Relaxed surfaces of Hg2CdTe3 (Cc)

Miller indices refer to the conventional cell with roughly a = 8.1 Å, b = 14.1 Å, c = 8.1 Å, beta = 109.5°. A slab's termination, or an adsorbate's site, needn't be the most stable one. Unless it was free, the lattice is the bulk crystal's, which may come from another functional.

A (13-3) slab (10 Cd, 20 Hg and 30 Te atoms), relaxed in r2SCAN+rVV10 with the first 12 atoms held:
60
Lattice="13.835 0 0 -4.6085 13.0451 0 0 0 23.6143" pbc="T T F"
Hg 0.57 0.82 11.807
Hg 5.184 0.817 11.81
Cd 9.797 0.815 11.811
Te 7.494 2.446 11.809
Te 12.096 2.448 11.807
Te 2.878 2.454 11.809
Hg 0.573 7.338 11.808
Hg 5.183 7.342 11.806
Cd 9.798 7.336 11.81
Te -1.737 8.969 11.803
Te 2.877 8.975 11.81
Te 7.494 8.966 11.807
Te 7.489 2.552 6.949
Te 12.099 2.551 6.949
Te 2.877 2.578 6.986
Te -1.728 9.102 6.984
Te 2.885 9.071 6.954
Te 7.484 9.078 6.952
Cd 9.795 1.245 7.781
Hg 0.578 1.264 7.789
Hg 5.174 1.264 7.79
Hg 0.567 7.785 7.792
Cd 5.187 7.766 7.793
Hg 9.806 7.793 7.787
Cd 2.877 4.006 9.407
Hg 7.512 3.951 9.364
Hg 12.088 3.96 9.36
Cd -1.729 10.535 9.405
Hg 2.887 10.476 9.364
Hg 7.486 10.48 9.366
Te 0.561 5.638 9.539
Te 5.197 5.631 9.539
Te 9.795 5.651 9.543
Te -4.047 12.164 9.539
Te 0.587 12.164 9.539
Te 5.186 12.168 9.547
Te 0.563 5.645 14.08
Te 5.189 5.64 14.075
Te 9.798 5.638 14.071
Te -4.037 12.16 14.073
Te 0.56 12.159 14.077
Te 5.199 12.163 14.071
Cd 2.874 4.004 14.219
Hg 7.491 3.962 14.245
Hg -1.741 10.47 14.249
Cd 2.881 10.537 14.214
Hg 12.104 3.953 14.251
Hg 7.504 10.472 14.252
Hg 9.795 1.248 15.837
Cd 0.571 1.255 15.819
Hg 5.158 1.262 15.824
Hg 0.58 7.791 15.83
Hg 5.175 7.784 15.824
Cd 9.797 7.761 15.835
Te 2.863 2.581 16.637
Te 2.88 9.102 16.63
Te 7.481 2.541 16.65
Te 12.099 2.554 16.667
Te -1.738 9.074 16.668
Te 7.491 9.07 16.665

A (010) slab (4 Cd, 8 Hg and 12 Te atoms), relaxed in r2SCAN+rVV10 with the first 8 atoms held:
24
Lattice="7.9874 0 0 2.665 7.5341 0 0 0 25.9147" pbc="T T F"
Te 7.998 2.822 11.801
Hg 5.333 3.762 11.804
Te 5.337 6.589 11.807
Hg 2.672 7.529 11.803
Cd 3.997 0.001 14.109
Te 4.002 2.82 14.115
Hg 1.337 3.766 14.111
Te 9.322 6.592 14.108
Te 8.093 2.877 6.984
Te 5.397 6.635 6.952
Cd 0.346 0.241 7.808
Hg 5.697 4.005 7.796
Cd 9.252 3.715 9.397
Hg 6.532 7.458 9.361
Te 3.939 2.775 9.552
Te 9.243 6.547 9.553
Te 7.93 2.768 16.362
Te 5.266 6.554 16.357
Cd 5.259 3.721 16.516
Hg 10.539 7.449 16.548
Hg 4.351 0.259 18.112
Hg 1.698 4.002 18.111
Te 4.097 2.891 18.934
Te 9.394 6.632 18.956

A (101) slab (10 Cd, 20 Hg and 30 Te atoms), relaxed in r2SCAN+rVV10 with the first 12 atoms held:
60
Lattice="13.0475 0 0 0 13.8361 0 0 0 23.6125" pbc="T T F"
Cd 3.263 1.154 11.802
Hg 9.786 1.151 11.805
Te 4.891 3.456 11.81
Te 11.415 3.462 11.81
Hg 3.263 5.767 11.805
Cd 9.786 5.764 11.802
Te 4.896 8.073 11.803
Te 11.418 8.066 11.81
Hg 3.263 10.378 11.81
Hg 9.787 10.377 11.81
Te 4.894 12.689 11.81
Te 11.42 12.681 11.803
Te 5 3.465 6.952
Te 11.523 3.453 6.952
Te 5.022 8.055 6.984
Te 11.517 8.082 6.96
Te 4.993 12.672 6.96
Te 11.546 12.699 6.984
Hg 3.705 1.151 7.771
Cd 10.218 1.152 7.803
Cd 3.694 5.766 7.803
Hg 10.229 5.767 7.771
Hg 3.71 10.356 7.792
Hg 10.233 10.399 7.792
Hg 6.398 3.46 9.368
Hg 12.922 3.458 9.368
Cd 6.458 8.067 9.395
Hg 12.927 8.071 9.373
Hg 6.403 12.684 9.373
Cd 12.981 12.687 9.395
Te 1.573 1.162 9.54
Te 8.074 1.156 9.544
Te 1.55 5.762 9.544
Te 8.097 5.756 9.54
Te 1.563 10.371 9.54
Te 8.087 10.383 9.54
Te 1.571 1.152 14.066
Te 8.08 1.164 14.075
Te 1.556 5.754 14.075
Te 8.095 5.766 14.066
Te 1.562 10.391 14.078
Te 8.086 10.364 14.078
Cd 12.981 8.075 14.206
Cd 6.457 12.679 14.206
Hg 12.927 3.439 14.253
Hg 6.403 3.479 14.253
Hg 6.401 8.058 14.25
Hg 12.925 12.696 14.25
Hg 3.712 1.142 15.822
Cd 10.211 1.156 15.827
Cd 3.687 5.762 15.827
Hg 10.236 5.776 15.822
Hg 3.711 10.384 15.824
Hg 10.235 10.37 15.824
Te 11.551 8.073 16.628
Te 5.028 12.681 16.628
Te 4.996 3.461 16.663
Te 11.519 3.457 16.663
Te 4.993 8.065 16.66
Te 11.517 12.689 16.66

A (010) slab (4 Cd, 8 Hg and 12 Te atoms), relaxed in r2SCAN+rVV10:
24
Lattice="7.9874 0 0 2.665 7.5341 0 0 0 25.9212" pbc="T T F"
Te 7.976 2.809 6.939
Te 5.304 6.567 6.924
Hg 0.28 0.192 7.852
Cd 5.625 3.969 7.885
Hg 9.271 3.687 9.232
Hg 6.587 7.513 9.197
Te 9.214 6.51 9.639
Te 3.918 2.761 9.694
Te 5.249 6.544 11.636
Te 7.937 2.779 11.687
Cd 10.589 7.499 11.96
Hg 5.317 3.755 12.092
Hg 6.65 7.522 13.829
Cd 9.256 3.731 13.962
Te 9.27 6.546 14.234
Te 3.917 2.777 14.285
Te 5.25 6.528 16.228
Te 7.882 2.743 16.282
Hg 5.254 3.746 16.725
Hg 10.603 7.454 16.689
Cd 4.292 0.202 18.036
Hg 1.613 3.959 18.07
Te 3.972 2.8 18.997
Te 9.309 6.576 18.982

A (010) slab (6 Cd, 12 Hg and 18 Te atoms), relaxed in r2SCAN+rVV10:
36
Lattice="7.9874 0 0 2.665 7.5341 0 0 0 32.8392" pbc="T T F"
Te 8.032 2.857 6.944
Te 5.375 6.613 6.935
Hg 0.33 0.228 7.802
Cd 5.653 3.994 7.825
Hg 9.235 3.696 9.315
Hg 6.579 7.473 9.297
Te 3.924 2.768 9.593
Te 9.255 6.536 9.58
Te 5.299 6.575 11.733
Te 7.968 2.804 11.751
Hg 5.306 3.752 11.91
Cd 10.622 7.516 11.869
Te 3.937 2.781 14.15
Cd 9.264 3.73 14.082
Te 9.274 6.55 14.129
Hg 6.602 7.484 14.06
Te 7.97 2.794 16.421
Hg 5.311 3.737 16.426
Te 5.308 6.561 16.418
Hg 10.638 7.504 16.413
Te 3.948 2.783 18.71
Te 9.263 6.548 18.689
Hg 9.263 3.717 18.779
Cd 6.602 7.497 18.757
Hg 10.632 7.519 20.929
Cd 5.295 3.749 20.97
Te 7.96 2.807 21.107
Te 5.307 6.571 21.088
Te 9.25 6.536 23.246
Te 3.928 2.769 23.26
Hg 9.24 3.706 23.542
Hg 6.574 7.463 23.525
Cd 0.327 0.227 25.014
Hg 5.656 3.995 25.037
Te 8.036 2.846 25.904
Te 5.371 6.624 25.895

A (22-1) slab (6 Cd, 12 Hg and 18 Te atoms), relaxed in r2SCAN+rVV10 with the first 14 atoms held:
36
Lattice="7.9881 0 0 -1.3286 15.243 0 0 0 24.2086" pbc="T T F"
Hg 0.995 0.789 10.18
Te -0.337 13.238 10.609
Cd 4.994 12.302 10.748
Te 4.986 9.516 11.175
Cd 2.33 8.578 11.317
Te 2.332 5.793 11.751
Hg -0.335 4.861 11.89
Te 7.654 2.068 12.321
Hg 4.99 1.133 12.458
Te 3.665 13.583 12.884
Hg 1 12.653 13.029
Te 0.999 9.859 13.452
Hg 6.322 8.933 13.599
Te 6.319 6.139 14.028
Te 2.209 5.39 6.992
Te 7.771 1.223 7.68
Cd 0.125 3.955 7.932
Te 3.851 12.798 8.225
Cd 5.358 0.28 8.641
Te 1.282 8.997 8.707
Hg 1.486 11.705 9.147
Hg 3.422 4.676 9.264
Te 6.225 5.382 9.52
Hg 6.887 8.091 9.64
Te 3.619 1.858 10.103
Cd 3.576 5.308 14.2
Te 3.397 2.438 14.459
Cd 0.724 1.166 14.78
Hg 5.441 12.571 14.764
Hg 2.794 8.911 15.318
Te -0.138 13.76 15.4
Hg 0.2 5.294 15.865
Te 5.201 10.085 15.942
Hg 5.513 2.498 16.019
Te 2.572 6.437 16.584
Te -0.091 2.732 17.082

A (110) slab (4 Cd, 8 Hg and 12 Te atoms), relaxed in r2SCAN+rVV10 with the first 8 atoms held:
24
Lattice="7.9881 0 0 1.3324 7.8797 0 0 0 26.7798" pbc="T T F"
Hg 2.327 6.363 11.603
Te 4.992 7.261 11.872
Hg 3.661 2.082 12.703
Te 6.326 2.983 12.976
Hg 6.322 5.685 13.804
Te 8.986 6.586 14.087
Hg 7.654 1.41 14.911
Te 2.332 2.31 15.189
Te 3.782 0.685 7.186
Te 6.488 4.283 8.19
Hg 1.426 0.33 8.291
Hg 4.102 3.05 8.723
Cd 6.031 6.804 9.289
Te 7.332 0.113 9.883
Cd 7.506 2.978 10.455
Te 2.287 3.655 10.703
Cd 2.312 4.98 16.101
Te 4.939 6.07 16.233
Cd 3.645 0.89 17.341
Te 6.374 1.592 17.386
Hg 6.728 4.359 17.505
Te 1.144 5.04 18.647
Hg 1.785 7.674 18.803
Te 2.353 1.429 19.671

A (22-1) slab (6 Cd, 12 Hg and 18 Te atoms), relaxed in r2SCAN+rVV10 with the first 14 atoms held:
36
Lattice="7.9881 0 0 -1.3286 15.243 0 0 0 24.2064" pbc="T T F"
Hg 4.992 13.005 10.178
Te 4.993 10.211 10.609
Hg 2.329 9.277 10.746
Te 2.333 6.483 11.171
Hg -0.332 5.554 11.317
Te 7.655 2.759 11.739
Hg 4.99 1.834 11.887
Te 3.657 14.283 12.316
Cd 1.001 13.346 12.455
Te 0.993 10.56 12.882
Cd 6.324 9.623 13.024
Te 6.327 6.837 13.458
Hg 3.66 5.906 13.597
Te 3.66 3.112 14.028
Te 7.647 2.505 7.181
Te 3.782 13.239 7.643
Hg 5.949 0.552 7.651
Te 1.174 9.781 8.218
Te 6.586 5.969 8.723
Hg 1.282 12.498 8.669
Hg 6.792 8.669 9.132
Cd 1.042 1.736 9.409
Te 3.794 2.266 9.386
Cd 4.187 4.993 9.666
Te -0.379 14.121 10.115
Hg 0.867 2.292 14.197
Te -0.583 14.617 14.459
Hg 4.619 13.256 14.727
Hg 2.748 9.499 14.753
Cd 0.118 5.844 15.32
Te 5.168 10.674 15.411
Cd 5.548 2.223 15.842
Te 2.526 7.031 15.946
Hg 1.555 14.74 15.975
Te -0.078 3.397 16.607
Te 3.943 14.933 17.046
